Relaxed point defects in BiTaO4 (Pnna)

Each is one defect in a periodic cell, named by the atoms that it adds and removes. Nearby atoms may have rearranged, and its site needn't be the most stable one. Unless it was free, the lattice is the bulk crystal's, which may come from another functional.

Zr in place of one Ta atom (Bi16O64Ta15Zr, charge +1), loosely relaxed in r2SCAN:
96
Lattice="11.3192 0 0 5.6596 0 -9.9692 0 11.8009 0" pbc="T T T"
O 12.136 8.186 -9.953
O 13.287 3.633 -9.935
O 6.476 8.201 -9.932
O 8.972 1.112 -9.568
O 14.601 1.138 -9.528
O 10.873 10.638 -9.542
O 16.502 10.624 -9.548
O 7.313 3.376 -9.35
Bi 7.117 11.781 -8.884
Bi 12.711 0.029 -8.836
Zr 9.435 2.95 -8.724
Ta 14.778 2.95 -8.724
Ta 10.575 8.849 -8.727
Ta 16.198 8.849 -8.726
Bi 7.119 5.92 -8.561
Bi 12.713 5.872 -8.611
O 7.313 2.528 -8.094
O 8.974 4.791 -7.884
O 14.602 4.764 -7.924
O 5.186 7.079 -7.893
O 10.876 7.065 -7.903
O 13.283 2.272 -7.518
O 6.47 9.507 -7.505
O 9.317 9.485 -7.451
O 12.129 9.522 -7.486
O 4.719 2.35 -7.403
O 14.952 9.523 -7.448
O 10.517 2.125 -7.285
O 11.767 4.664 -7.095
O 13.653 7.06 -7.06
O 6.111 4.808 -7.02
O 8.033 7.068 -7.003
Bi 9.931 5.915 -6.361
Bi 4.181 5.987 -6.365
Ta 7.743 8.88 -6.254
Ta 12.063 2.907 -6.174
Ta 6.17 3.045 -6.207
Ta 13.371 8.838 -6.226
Bi 4.199 11.786 -6.139
Bi 10.024 11.767 -6.081
O 6.286 1.129 -5.678
O 8.08 10.643 -5.42
O 13.691 10.621 -5.388
O 11.867 1.125 -5.313
O 7.731 3.503 -5.125
O 3.678 8.188 -5.064
O 4.875 3.578 -4.959
O 10.548 3.622 -4.998
O 9.317 8.205 -4.976
O 13.363 3.559 -4.919
O 6.515 8.222 -4.95
O 12.146 8.179 -4.932
O 9.034 1.143 -4.561
O 5.211 10.664 -4.621
O 3.355 1.141 -4.504
O 10.901 10.626 -4.468
Bi 7.091 0.047 -3.977
Ta 9.161 2.994 -3.849
Ta 4.911 8.885 -3.778
Bi 12.767 11.683 -3.79
Bi 7.107 6.02 -3.688
Ta 10.572 8.815 -3.706
Ta 3.502 2.905 -3.63
Bi 12.752 5.855 -3.502
O 9.015 4.759 -2.98
O 5.244 7.077 -3.005
O 3.375 4.759 -2.925
O 10.873 7.038 -2.855
O 7.706 2.337 -2.559
O 4.892 2.278 -2.487
O 10.535 2.322 -2.52
O 3.659 9.489 -2.497
O 6.481 9.528 -2.538
O 12.17 9.486 -2.519
O 9.339 9.506 -2.409
O 2.077 2.396 -2.349
O 6.206 4.773 -2.169
O 2.415 7.055 -2.051
O 8.028 7.078 -2.086
O 11.943 4.768 -1.807
Bi 4.36 5.931 -1.401
Ta 11.83 2.854 -1.272
Ta 6.406 2.993 -1.306
Bi 9.856 5.913 -1.343
Ta 7.712 8.866 -1.258
Ta 2.084 8.824 -1.228
Bi 9.843 11.711 -1.113
Bi 4.272 11.787 -1.12
O 0.452 1.092 -0.458
O 2.379 10.631 -0.468
O 6.111 1.234 -0.388
O 7.999 10.638 -0.412
O 4.86 3.769 -0.194
O 10.382 3.549 -0.076
O 3.658 8.207 -0.025
O 9.292 8.169 -0.026

Zr in place of one Ta atom (Bi32O128Ta31Zr, charge -1), relaxed in r2SCAN:
192
Lattice="11.3192 0 9.9692 -11.3192 0 9.9692 0 -11.8009 9.9692" pbc="T T T"
O 2.367 -1.15 4.54
O -3.295 -1.155 4.557
O -2.006 -3.6 4.953
O 0.826 -3.595 5.017
O -0.465 -1.156 5.421
Bi 1.428 -0.005 6.09
Ta -0.753 -2.95 6.229
Bi 1.429 -5.892 6.369
O -0.464 -4.742 7.04
O -4.838 -2.298 7.447
O 0.826 -2.302 7.445
O -2.006 -2.3 7.509
O 3.654 -2.304 7.513
O 0.455 -7.061 7.88
O -3.296 -4.744 7.904
O 2.366 -4.75 7.922
Bi -1.405 -5.905 8.585
Ta 0.763 -8.843 8.721
Ta -3.585 -2.95 8.72
Ta 2.076 -2.961 8.722
Bi -7.069 -0.02 8.835
Bi -1.413 -0.001 8.852
Bi 4.246 -0.004 8.855
O 0.469 -10.64 9.535
O -8.961 -1.179 9.516
O -3.303 -1.15 9.531
O 2.363 -1.155 9.533
O 8.021 -1.158 9.54
O -0.831 -8.203 9.927
O -7.669 -3.614 9.932
O -2.01 -3.597 9.938
O 1.977 -8.141 9.976
O -4.836 -3.609 9.995
O 0.819 -3.588 10.002
O 3.647 -3.594 9.954
O 6.479 -3.602 10.01
O -6.118 -1.166 10.385
O -0.47 -1.152 10.402
O 5.192 -1.154 10.405
Bi 1.416 -0.003 11.08
Ta -2.07 -8.851 11.214
Zr 3.631 -8.85 11.215
Ta -6.419 -2.951 11.205
Ta -0.755 -2.956 11.215
Ta 4.9 -2.948 11.223
Bi -4.241 -5.899 11.343
Bi 1.453 -5.919 11.355
Bi 7.068 -5.914 11.355
O -2.358 -7.053 12.023
O -6.125 -4.744 12.026
O -0.469 -4.735 12.037
O 5.203 -4.731 12.047
O 3.288 -6.995 12.074
O -3.653 -9.5 12.423
O -10.5 -2.309 12.429
O -4.841 -2.295 12.421
O 0.816 -2.282 12.433
O 6.483 -2.287 12.435
O 1.977 -9.559 12.451
O -0.83 -9.499 12.499
O -7.672 -2.307 12.477
O -2.008 -2.292 12.489
O 3.65 -2.286 12.499
O 9.309 -2.304 12.493
O 4.927 -9.638 12.56
O -5.188 -7.053 12.891
O 0.468 -7.061 12.89
O 6.115 -7.085 12.88
O -8.957 -4.745 12.898
O -3.299 -4.742 12.891
O 2.357 -4.721 12.915
O 8.015 -4.75 12.9
Bi -7.073 -5.896 13.573
Bi -1.408 -5.906 13.571
Bi 4.248 -5.879 13.594
Ta 0.763 -8.856 13.708
Ta 6.415 -8.878 13.697
Ta -4.897 -8.846 13.707
Ta -9.242 -2.937 13.705
Ta -3.585 -2.943 13.693
Ta 2.065 -2.939 13.71
Ta 7.734 -2.947 13.707
Bi -1.405 -11.796 13.843
Bi 4.303 -11.765 13.845
Bi 4.248 0 13.842
O -5.184 -10.642 14.519
O 0.455 -10.639 14.546
O -3.292 -1.156 14.517
O 2.361 -1.144 14.526
O 6.168 -10.651 14.587
O -6.48 -8.202 14.913
O -0.826 -8.2 14.923
O 4.85 -8.197 14.927
O -7.666 -3.596 14.919
O -2.012 -3.601 14.921
O 3.649 -3.583 14.924
O -3.644 -8.193 14.976
O 2.014 -8.196 14.986
O 7.671 -8.201 14.995
O -4.837 -3.581 14.973
O 0.815 -3.593 14.988
O 6.482 -3.599 14.984
O -2.358 -10.646 15.383
O 3.309 -10.637 15.377
O -0.47 -1.153 15.388
O 5.191 -1.15 15.393
O -6.108 -1.148 15.422
Bi -4.239 -11.787 16.073
Bi -4.21 -0.027 16.102
Ta -7.722 -8.854 16.202
Ta -2.074 -8.851 16.209
Ta 3.597 -8.847 16.196
Ta 9.245 -8.85 16.189
Ta -6.415 -2.95 16.199
Ta -0.762 -2.95 16.199
Ta 4.906 -2.95 16.198
Bi -4.21 -5.871 16.296
Bi 1.415 -5.907 16.324
Bi 7.081 -5.911 16.324
O -8.008 -7.061 17.016
O 3.302 -7.054 17.008
O 8.962 -7.053 17.012
O -2.343 -7.048 17.004
O -6.106 -4.749 16.98
O -0.469 -4.745 17.012
O 5.193 -4.748 17.006
O -9.305 -9.501 17.41
O -3.648 -9.497 17.399
O 2.017 -9.504 17.41
O 7.675 -9.505 17.419
O -4.837 -2.315 17.427
O 0.815 -2.304 17.412
O -6.469 -9.505 17.467
O -0.816 -9.499 17.482
O 4.84 -9.5 17.481
O 10.494 -9.502 17.472
O -2.012 -2.299 17.479
O 3.649 -2.318 17.476
O -5.153 -7.049 17.81
O 0.476 -7.058 17.874
O 6.134 -7.058 17.875
O 2.36 -4.755 17.873
O -3.293 -4.744 17.883
Bi -7.018 -5.936 18.552
Bi -1.411 -5.903 18.561
Bi 4.247 -5.899 18.556
Ta 0.767 -8.852 18.688
Ta 6.422 -8.853 18.69
Ta -4.903 -8.82 18.701
Ta -3.585 -2.955 18.704
Ta 2.065 -2.959 18.687
Bi 9.912 -11.795 18.826
O -5.201 -10.618 19.513
O 0.477 -10.647 19.499
O 6.132 -10.647 19.503
O -6.393 -8.068 19.835
O -0.795 -8.196 19.911
O 4.845 -8.198 19.906
O -2.008 -3.609 19.911
O -3.607 -8.198 19.952
O 2.021 -8.2 19.964
O 7.666 -8.199 19.971
O 0.817 -3.615 19.967
O -8.033 -10.703 20.32
O -2.353 -10.643 20.369
O 3.304 -10.644 20.369
O 8.96 -10.646 20.372
O -0.47 -1.163 20.362
Bi -9.866 -11.779 21.041
Bi -4.251 -11.785 21.043
Bi 7.078 -11.799 21.054
Ta -2.053 -8.85 21.184
Ta 3.594 -8.85 21.183
Ta -0.754 -2.944 21.182
Bi 1.416 -5.894 21.318
O -2.352 -7.056 21.996
O 3.305 -7.055 21.996
O -0.469 -4.746 21.998
O -3.607 -9.501 22.412
O 2.021 -9.498 22.4
O -0.794 -9.507 22.453
O 4.845 -9.504 22.458
O 0.475 -7.054 22.865
Bi -1.413 -5.899 23.545
Ta 0.768 -8.847 23.678
Bi -1.411 -11.798 23.806
O 0.477 -10.643 24.49
O -0.817 -8.203 24.882
O 2.017 -8.194 24.954
O -2.344 -10.651 25.36
O 3.301 -10.645 25.356
Bi 1.414 -11.791 26.042

Sn in place of one Ta atom (Bi16O64SnTa15, charge +1), loosely relaxed in r2SCAN:
96
Lattice="11.3192 0 0 5.6596 0 -9.9692 0 11.8009 0" pbc="T T T"
O 12.139 8.186 -9.953
O 13.289 3.629 -9.931
O 6.481 8.214 -9.935
O 8.998 1.129 -9.53
O 14.604 1.138 -9.526
O 10.876 10.64 -9.54
O 16.505 10.631 -9.537
O 7.321 3.382 -9.364
Bi 7.114 11.789 -8.873
Bi 12.712 0.027 -8.831
Sn 9.41 2.95 -8.724
Ta 14.78 2.95 -8.725
Ta 10.579 8.849 -8.727
Ta 16.204 8.849 -8.726
Bi 7.115 5.914 -8.572
Bi 12.715 5.872 -8.618
O 7.325 2.522 -8.083
O 8.999 4.774 -7.921
O 14.607 4.765 -7.927
O 5.19 7.073 -7.903
O 10.88 7.063 -7.906
O 13.291 2.274 -7.515
O 6.478 9.494 -7.504
O 12.135 9.523 -7.488
O 4.728 2.352 -7.406
O 9.323 9.477 -7.444
O 14.959 9.519 -7.443
O 10.5 2.134 -7.291
O 11.781 4.67 -7.091
O 13.656 7.061 -7.065
O 6.116 4.805 -7.025
O 8.042 7.046 -7.013
Bi 9.94 5.892 -6.371
Bi 4.185 5.987 -6.371
Ta 7.748 8.861 -6.251
Ta 12.058 2.909 -6.184
Ta 6.168 3.045 -6.202
Ta 13.374 8.836 -6.227
Bi 4.199 11.784 -6.134
Bi 10.002 11.773 -6.097
O 6.284 1.13 -5.673
O 8.07 10.63 -5.42
O 13.692 10.62 -5.388
O 11.852 1.122 -5.344
O 7.734 3.504 -5.128
O 3.677 8.185 -5.059
O 4.872 3.586 -4.958
O 10.548 3.624 -4.989
O 9.318 8.192 -4.975
O 13.353 3.556 -4.918
O 6.514 8.204 -4.949
O 12.148 8.178 -4.932
O 9.028 1.14 -4.558
O 5.212 10.658 -4.622
O 3.349 1.143 -4.507
O 10.894 10.622 -4.49
Bi 7.089 0.039 -3.975
Ta 9.157 2.991 -3.849
Ta 4.911 8.88 -3.772
Bi 12.75 11.687 -3.804
Bi 7.092 6.014 -3.672
Ta 10.571 8.817 -3.711
Ta 3.496 2.906 -3.631
Bi 12.752 5.862 -3.504
O 9.008 4.756 -2.977
O 5.237 7.08 -2.985
O 3.369 4.76 -2.923
O 10.875 7.042 -2.855
O 7.697 2.345 -2.558
O 4.89 2.279 -2.492
O 10.532 2.313 -2.52
O 3.661 9.5 -2.497
O 6.486 9.529 -2.54
O 12.17 9.503 -2.522
O 9.339 9.509 -2.414
O 2.077 2.392 -2.347
O 6.192 4.778 -2.135
O 2.406 7.068 -2.052
O 8.029 7.079 -2.086
O 11.942 4.767 -1.812
Bi 4.342 5.924 -1.383
Ta 11.829 2.854 -1.277
Ta 6.399 2.99 -1.296
Bi 9.857 5.912 -1.348
Ta 7.715 8.867 -1.258
Ta 2.089 8.841 -1.232
Bi 4.279 0.008 -1.109
Bi 9.847 11.713 -1.108
O 0.455 1.096 -0.451
O 2.383 10.656 -0.462
O 6.122 1.228 -0.393
O 8.001 10.637 -0.409
O 4.84 3.765 -0.188
O 10.386 3.55 -0.077
O 3.659 8.22 -0.027
O 9.298 8.174 -0.029

Sn in place of one Ta atom (Bi32O128SnTa31, charge -1), relaxed in r2SCAN:
192
Lattice="11.3192 0 9.9692 -11.3192 0 9.9692 0 -11.8009 9.9692" pbc="T T T"
O 2.36 -1.149 4.538
O -3.299 -1.156 4.561
O -2.007 -3.599 4.953
O 0.824 -3.596 5.017
O -0.468 -1.154 5.424
Bi 1.428 -0.005 6.091
Ta -0.753 -2.951 6.23
Bi 1.429 -5.894 6.37
O -0.466 -4.745 7.04
O -4.839 -2.299 7.447
O 0.824 -2.302 7.447
O -2.006 -2.303 7.51
O 3.65 -2.303 7.513
O 0.463 -7.059 7.894
O 2.36 -4.752 7.924
O -3.299 -4.745 7.902
Bi -1.412 -5.904 8.583
Ta 0.76 -8.849 8.714
Ta -3.587 -2.951 8.721
Ta 2.075 -2.962 8.723
Bi -1.414 -0.002 8.855
Bi 4.245 -0.006 8.857
O 0.468 -10.64 9.535
O -8.96 -1.163 9.527
O -3.303 -1.153 9.533
O 2.361 -1.156 9.535
O 8.019 -1.155 9.537
O -0.822 -8.202 9.932
O -7.668 -3.608 9.932
O -2.011 -3.601 9.939
O 1.999 -8.167 9.979
O -4.837 -3.612 9.996
O 0.817 -3.592 10.003
O 3.645 -3.596 9.955
O 6.479 -3.6 10.008
O -6.114 -1.166 10.388
O -0.471 -1.154 10.405
O 5.192 -1.155 10.407
Bi 1.414 -0.004 11.081
Bi 7.077 0 11.086
Ta -2.066 -8.851 11.215
Sn 3.571 -8.851 11.215
Ta -0.756 -2.959 11.217
Ta 4.901 -2.952 11.223
Ta -6.418 -2.949 11.207
Bi -4.241 -5.9 11.344
Bi 1.443 -5.925 11.346
Bi 7.072 -5.912 11.348
O -2.357 -7.056 12.025
O 3.299 -6.998 12.033
O -6.126 -4.744 12.025
O -0.473 -4.738 12.039
O 5.207 -4.733 12.044
O -3.648 -9.5 12.427
O -10.503 -2.307 12.429
O -4.84 -2.299 12.424
O 0.819 -2.292 12.432
O 6.483 -2.287 12.435
O 4.904 -9.617 12.544
O -0.821 -9.502 12.495
O 2 -9.536 12.451
O -7.674 -2.306 12.478
O -2.009 -2.296 12.491
O 3.652 -2.293 12.5
O 9.308 -2.301 12.494
O -5.189 -7.055 12.89
O 0.467 -7.063 12.892
O 6.123 -7.08 12.876
O -8.959 -4.744 12.897
O -3.301 -4.746 12.894
O 2.359 -4.737 12.905
O 8.016 -4.748 12.899
Bi -7.075 -5.895 13.573
Bi -1.411 -5.906 13.574
Bi 4.253 -5.906 13.578
Ta 0.76 -8.851 13.716
Ta 6.4 -8.88 13.676
Ta -4.897 -8.847 13.707
Ta 2.069 -2.951 13.706
Ta -9.244 -2.937 13.706
Ta -3.586 -2.947 13.698
Ta 7.732 -2.948 13.708
Bi -1.411 -11.798 13.846
Bi 4.284 -11.751 13.827
Bi 4.247 -0.005 13.839
O -5.186 -10.644 14.519
O 0.463 -10.642 14.535
O -3.295 -1.159 14.518
O 2.36 -1.152 14.522
O 6.155 -10.655 14.557
O -6.479 -8.201 14.914
O -0.826 -8.208 14.928
O 4.848 -8.193 14.931
O -7.669 -3.598 14.92
O -2.012 -3.603 14.924
O 3.647 -3.59 14.925
O -3.647 -8.194 14.978
O 2.013 -8.192 14.987
O 7.66 -8.208 14.988
O -4.838 -3.588 14.977
O 0.817 -3.597 14.987
O 6.48 -3.599 14.985
O -2.361 -10.647 15.39
O 3.307 -10.634 15.378
O -6.118 -1.151 15.407
O -0.47 -1.156 15.386
O 5.189 -1.152 15.392
Bi -4.244 -11.785 16.077
Bi -4.231 -0.027 16.087
Ta -7.722 -8.856 16.201
Ta -2.084 -8.852 16.218
Ta 9.235 -8.85 16.182
Ta 3.597 -8.845 16.199
Ta -6.418 -2.95 16.199
Ta -0.761 -2.95 16.199
Ta 4.903 -2.95 16.199
Bi -4.23 -5.873 16.312
Bi 1.417 -5.901 16.33
Bi 7.076 -5.915 16.323
O -8.011 -7.065 17.018
O 3.301 -7.052 17.014
O 8.959 -7.054 17.007
O -2.35 -7.046 17.007
O -6.117 -4.748 16.994
O -0.468 -4.743 17.015
O 5.191 -4.747 17.009
O -9.306 -9.507 17.41
O -3.658 -9.491 17.409
O 2.014 -9.503 17.41
O 7.672 -9.506 17.419
O -4.838 -2.31 17.423
O 0.816 -2.3 17.414
O -6.471 -9.509 17.465
O -0.821 -9.499 17.486
O 4.841 -9.501 17.482
O 10.494 -9.495 17.468
O -2.012 -2.298 17.478
O 3.648 -2.311 17.476
O -5.165 -7.046 17.841
O 0.475 -7.057 17.876
O 6.133 -7.058 17.878
O -3.296 -4.742 17.882
O 2.36 -4.748 17.879
Bi -7.034 -5.949 18.572
Bi -1.413 -5.903 18.561
Bi 4.246 -5.896 18.56
Ta 0.766 -8.852 18.69
Ta 6.422 -8.853 18.692
Ta -4.919 -8.82 18.723
Ta -3.586 -2.952 18.7
Ta 2.069 -2.948 18.692
Bi -7.067 -11.797 18.821
Bi 9.908 -11.797 18.825
O -5.194 -10.623 19.519
O 0.476 -10.648 19.5
O 6.131 -10.647 19.506
O -0.794 -8.194 19.913
O 4.846 -8.199 19.908
O -6.416 -8.087 19.854
O -2.01 -3.606 19.91
O -3.606 -8.195 19.958
O 2.021 -8.201 19.964
O 7.671 -8.2 19.97
O 0.819 -3.606 19.969
O -8.021 -10.702 20.364
O -2.352 -10.644 20.37
O 3.303 -10.645 20.37
O 8.961 -10.645 20.372
O -0.475 -1.161 20.362
Bi -9.877 -11.773 21.052
Bi -4.248 -11.788 21.05
Ta -2.053 -8.851 21.184
Ta 3.593 -8.851 21.184
Ta -0.756 -2.942 21.182
Bi 1.414 -5.894 21.318
O -2.352 -7.057 21.996
O 3.304 -7.055 21.996
O -0.47 -4.745 21.996
O -3.606 -9.505 22.409
O 2.021 -9.499 22.402
O -0.793 -9.509 22.453
O 4.846 -9.505 22.458
O 0.475 -7.054 22.866
Bi -1.414 -5.899 23.544
Ta 0.766 -8.848 23.678
Bi -1.413 -11.798 23.807
O 0.475 -10.645 24.49
O -0.821 -8.205 24.879
O 2.014 -8.197 24.956
O -2.351 -10.654 25.359
O 3.3 -10.647 25.352
Bi 1.417 -11.798 26.038

Hf in place of one Ta atom (Bi16HfO64Ta15, charge +1), loosely relaxed in r2SCAN:
96
Lattice="11.3192 0 0 5.6596 0 -9.9692 0 11.8009 0" pbc="T T T"
O 12.137 8.187 -9.952
O 13.287 3.63 -9.935
O 6.478 8.204 -9.934
O 8.984 1.123 -9.559
O 14.604 1.137 -9.526
O 10.872 10.638 -9.54
O 16.507 10.626 -9.545
O 7.327 3.375 -9.354
Bi 7.123 11.783 -8.882
Bi 12.712 0.025 -8.836
Hf 9.406 2.95 -8.723
Ta 14.778 2.95 -8.724
Ta 10.574 8.849 -8.727
Ta 16.202 8.849 -8.726
Bi 7.125 5.919 -8.563
Bi 12.714 5.876 -8.612
O 7.326 2.529 -8.092
O 8.986 4.779 -7.892
O 14.606 4.765 -7.927
O 5.191 7.077 -7.897
O 10.875 7.064 -7.905
O 13.283 2.276 -7.518
O 6.472 9.504 -7.503
O 12.131 9.521 -7.487
O 4.724 2.351 -7.405
O 9.318 9.485 -7.448
O 14.955 9.523 -7.447
O 10.505 2.159 -7.304
O 11.783 4.68 -7.081
O 13.659 7.064 -7.065
O 6.115 4.806 -7.023
O 8.035 7.064 -7.005
Bi 9.932 5.906 -6.364
Bi 4.185 5.988 -6.369
Ta 7.744 8.875 -6.25
Ta 12.054 2.911 -6.182
Ta 6.167 3.046 -6.204
Ta 13.373 8.839 -6.227
Bi 4.201 11.783 -6.138
Bi 10.012 11.772 -6.087
O 6.286 1.131 -5.675
O 8.078 10.641 -5.419
O 13.692 10.621 -5.39
O 11.858 1.124 -5.33
O 7.73 3.506 -5.125
O 3.679 8.187 -5.062
O 4.873 3.581 -4.959
O 10.544 3.622 -4.996
O 9.317 8.203 -4.975
O 13.355 3.554 -4.917
O 6.515 8.215 -4.947
O 12.148 8.178 -4.932
O 9.031 1.143 -4.559
O 5.211 10.663 -4.62
O 3.352 1.141 -4.507
O 10.896 10.624 -4.483
Bi 7.09 0.047 -3.974
Ta 9.154 2.995 -3.847
Ta 4.912 8.884 -3.775
Bi 12.759 11.687 -3.8
Bi 7.1 6.015 -3.678
Ta 10.572 8.816 -3.708
Ta 3.495 2.904 -3.632
Bi 12.752 5.855 -3.505
O 9.011 4.759 -2.976
O 5.24 7.079 -2.991
O 3.373 4.758 -2.927
O 10.874 7.039 -2.856
O 7.699 2.343 -2.561
O 4.888 2.278 -2.489
O 10.533 2.319 -2.521
O 3.659 9.491 -2.498
O 6.484 9.53 -2.538
O 12.17 9.493 -2.522
O 9.341 9.507 -2.411
O 2.076 2.393 -2.349
O 6.196 4.774 -2.152
O 2.413 7.057 -2.053
O 8.028 7.078 -2.084
O 11.943 4.767 -1.81
Bi 4.349 5.927 -1.396
Ta 11.827 2.854 -1.275
Ta 6.397 2.99 -1.298
Bi 9.858 5.915 -1.342
Ta 7.714 8.865 -1.258
Ta 2.085 8.829 -1.232
Bi 9.846 11.71 -1.11
Bi 4.274 11.796 -1.116
O 0.456 1.094 -0.455
O 2.381 10.635 -0.466
O 6.125 1.218 -0.402
O 8.005 10.634 -0.407
O 4.849 3.735 -0.174
O 10.387 3.549 -0.074
O 3.658 8.208 -0.027
O 9.296 8.169 -0.026

Hf in place of one Ta atom (Bi32HfO128Ta31, charge -1), relaxed in r2SCAN:
192
Lattice="11.3192 0 9.9692 -11.3192 0 9.9692 0 -11.8009 9.9692" pbc="T T T"
O 2.366 -1.149 4.541
O -3.297 -1.154 4.559
O -2.006 -3.599 4.953
O 0.826 -3.595 5.017
O -0.466 -1.155 5.423
Bi 1.428 -0.005 6.092
Ta -0.753 -2.95 6.23
Bi 1.428 -5.893 6.368
O -0.465 -4.743 7.04
O -4.838 -2.299 7.447
O 0.825 -2.302 7.446
O -2.006 -2.302 7.51
O 3.653 -2.303 7.513
O 0.459 -7.059 7.887
O 2.366 -4.75 7.922
O -3.298 -4.745 7.903
Bi -1.408 -5.905 8.585
Ta 0.764 -8.844 8.72
Ta -3.586 -2.952 8.72
Ta 2.076 -2.961 8.723
Bi -7.071 -0.009 8.843
Bi -1.413 -0.002 8.854
Bi 4.245 -0.004 8.856
O 0.47 -10.641 9.533
O -8.961 -1.174 9.52
O -3.301 -1.154 9.533
O 2.362 -1.156 9.534
O 8.02 -1.156 9.539
O -0.827 -8.202 9.93
O -7.669 -3.612 9.933
O -2.01 -3.6 9.939
O 1.988 -8.159 9.98
O -4.837 -3.61 9.996
O 0.819 -3.59 10.002
O 3.647 -3.595 9.953
O 6.479 -3.6 10.01
O -6.119 -1.166 10.388
O -0.47 -1.154 10.403
O 5.192 -1.154 10.406
Bi 1.415 -0.004 11.081
Ta -2.068 -8.85 11.215
Hf 3.606 -8.85 11.215
Ta -6.419 -2.951 11.206
Ta -0.755 -2.958 11.216
Ta 4.9 -2.949 11.223
Bi -4.241 -5.899 11.344
Bi 1.452 -5.921 11.355
Bi 7.07 -5.91 11.355
O -2.357 -7.054 12.025
O -6.126 -4.744 12.026
O -0.469 -4.737 12.037
O 5.202 -4.731 12.045
O 3.295 -7.005 12.06
O -3.651 -9.5 12.425
O 1.987 -9.54 12.448
O -10.5 -2.307 12.43
O -4.84 -2.297 12.422
O 0.816 -2.285 12.433
O 6.482 -2.287 12.436
O 4.91 -9.605 12.55
O -0.826 -9.5 12.498
O -7.672 -2.306 12.479
O -2.008 -2.295 12.49
O 3.65 -2.288 12.499
O 9.309 -2.301 12.493
O -5.188 -7.054 12.89
O 0.469 -7.06 12.893
O 6.124 -7.073 12.888
O -8.958 -4.744 12.898
O -3.3 -4.744 12.893
O 2.357 -4.725 12.912
O 8.017 -4.746 12.899
Bi -7.074 -5.896 13.573
Bi -1.408 -5.907 13.573
Bi 4.248 -5.891 13.586
Ta 0.764 -8.855 13.71
Ta 6.406 -8.877 13.688
Ta -4.897 -8.846 13.707
Ta -9.243 -2.937 13.706
Ta -3.585 -2.945 13.696
Ta 2.066 -2.942 13.709
Ta 7.733 -2.946 13.709
Bi -1.407 -11.796 13.844
Bi 4.294 -11.76 13.841
Bi 4.248 -0.002 13.841
O -5.185 -10.643 14.52
O 0.46 -10.641 14.541
O -3.293 -1.157 14.518
O 2.36 -1.146 14.524
O 6.161 -10.652 14.573
O -6.48 -8.201 14.913
O -0.827 -8.203 14.925
O 4.848 -8.195 14.932
O -7.667 -3.598 14.92
O -2.012 -3.602 14.923
O 3.648 -3.584 14.924
O -3.646 -8.192 14.976
O 2.013 -8.195 14.988
O 7.666 -8.206 14.994
O -4.837 -3.585 14.976
O 0.816 -3.594 14.988
O 6.482 -3.598 14.985
O -2.359 -10.646 15.387
O 3.308 -10.637 15.381
O -0.47 -1.154 15.388
O 5.19 -1.151 15.394
O -6.113 -1.15 15.413
Bi -4.241 -11.784 16.076
Bi -4.218 -0.024 16.095
Ta -7.723 -8.855 16.201
Ta -2.078 -8.851 16.213
Ta 3.596 -8.846 16.199
Ta 9.241 -8.85 16.187
Ta -6.416 -2.95 16.199
Ta -0.762 -2.95 16.199
Ta 4.904 -2.95 16.199
Bi -4.218 -5.874 16.304
Bi 1.415 -5.905 16.328
Bi 7.078 -5.914 16.322
O -8.01 -7.062 17.016
O 3.301 -7.053 17.012
O 8.96 -7.053 17.01
O -2.346 -7.046 17.006
O -6.111 -4.748 16.988
O -0.469 -4.744 17.014
O 5.191 -4.748 17.007
O -9.306 -9.502 17.407
O -3.654 -9.492 17.401
O 2.015 -9.503 17.412
O 7.673 -9.506 17.42
O -4.838 -2.312 17.425
O 0.815 -2.302 17.413
O -6.47 -9.507 17.464
O -0.818 -9.499 17.485
O 4.839 -9.5 17.484
O 10.493 -9.499 17.471
O -2.012 -2.298 17.478
O 3.648 -2.316 17.477
O -5.159 -7.049 17.824
O 0.475 -7.057 17.876
O 6.133 -7.058 17.877
O 2.359 -4.753 17.876
O -3.294 -4.743 17.883
Bi -7.026 -5.94 18.558
Bi -1.412 -5.902 18.562
Bi 4.247 -5.898 18.558
Ta 0.765 -8.852 18.69
Ta 6.422 -8.852 18.692
Ta -4.912 -8.822 18.711
Ta -3.585 -2.953 18.702
Ta 2.066 -2.955 18.689
Bi 9.911 -11.794 18.826
O -5.193 -10.628 19.507
O 0.476 -10.647 19.501
O 6.132 -10.647 19.506
O -6.41 -8.1 19.847
O -0.797 -8.196 19.912
O 4.845 -8.198 19.908
O -2.009 -3.606 19.911
O -3.611 -8.197 19.956
O 2.02 -8.2 19.965
O 7.669 -8.199 19.971
O 0.817 -3.612 19.968
O -8.025 -10.694 20.336
O -2.353 -10.644 20.37
O 3.303 -10.645 20.37
O 8.961 -10.645 20.372
O -0.47 -1.161 20.364
Bi -9.867 -11.776 21.043
Bi -4.249 -11.789 21.044
Bi 7.078 -11.8 21.054
Ta -2.056 -8.85 21.185
Ta 3.593 -8.85 21.184
Ta -0.755 -2.942 21.183
Bi 1.415 -5.894 21.318
O -2.352 -7.055 21.996
O 3.304 -7.054 21.996
O -0.469 -4.744 21.998
O -3.612 -9.502 22.409
O 2.019 -9.498 22.4
O -0.797 -9.506 22.454
O 4.845 -9.504 22.458
O 0.475 -7.053 22.865
Bi -1.413 -5.898 23.545
Ta 0.765 -8.847 23.678
Bi -1.412 -11.799 23.806
O 0.476 -10.643 24.489
O -0.819 -8.203 24.881
O 2.015 -8.194 24.953
O -2.347 -10.653 25.36
O 3.3 -10.645 25.353
Bi 1.415 -11.793 26.04
